Relaxed point defects in K2PdS (Cmcm)

Each is one defect in a periodic cell, named by the atoms that it adds and removes. Nearby atoms may have rearranged, and its site needn't be the most stable one. Unless it was free, the lattice is the bulk crystal's, which may come from another functional.

One S vacancy (K32Pd16S15), relaxed in r2SCAN:
63
Lattice="9.3117 -7.3147 0 -9.3117 -7.3147 0 0 21.944 -11.6448" pbc="T T T"
Pd 0 7.379 -11.557
Pd 0 14.615 -11.641
K -2.948 8.383 -10.189
K 2.948 8.383 -10.189
K -7.701 12.093 -10.189
K -1.648 12.06 -10.189
K 1.648 12.06 -10.189
K 7.701 12.093 -10.189
S -4.651 12.87 -10.189
S 4.651 12.87 -10.189
K -3.06 15.716 -10.189
K 3.06 15.716 -10.189
S 0 16.514 -10.189
Pd 0 7.379 -8.821
Pd -4.638 10.969 -8.734
Pd 4.638 10.969 -8.734
Pd 0 14.615 -8.737
K -1.627 2.588 -7.291
K 1.627 2.588 -7.291
S 0 5.412 -7.27
K -6.278 6.236 -7.273
K 6.278 6.236 -7.273
K -3.012 6.253 -7.302
K 3.012 6.253 -7.302
S -4.658 9.073 -7.275
S 4.658 9.073 -7.275
S 0 12.708 -7.292
K -1.638 9.878 -7.203
K 1.638 9.878 -7.203
Pd 0 -0.022 -5.83
Pd -4.653 3.657 -5.821
Pd 4.653 3.657 -5.821
Pd 0 7.313 -5.847
S 0 -5.446 -4.363
S -4.656 -1.759 -4.367
S 4.656 -1.759 -4.367
K -3.034 1.061 -4.386
K 3.034 1.061 -4.386
S 0 1.869 -4.37
K -1.629 4.726 -4.394
K 1.629 4.726 -4.394
K -1.629 -2.588 -4.339
K 1.629 -2.588 -4.339
K -6.278 1.061 -4.348
K 6.278 1.061 -4.348
Pd 0 -7.337 -2.904
Pd -4.653 -3.658 -2.913
Pd 4.653 -3.658 -2.913
Pd 0 -0.002 -2.887
K -3.033 -8.394 -1.461
K 3.033 -8.394 -1.461
S -4.653 -5.557 -1.459
S 4.653 -5.557 -1.459
K -7.674 -4.751 -1.531
K 7.674 -4.751 -1.531
S 0 -1.903 -1.463
S 0 -9.236 -1.442
K -1.627 -4.726 -1.442
K 1.627 -4.726 -1.442
K -3.012 -1.062 -1.432
K 3.012 -1.062 -1.432
Pd -4.638 -10.975 0
Pd 4.638 -10.975 0
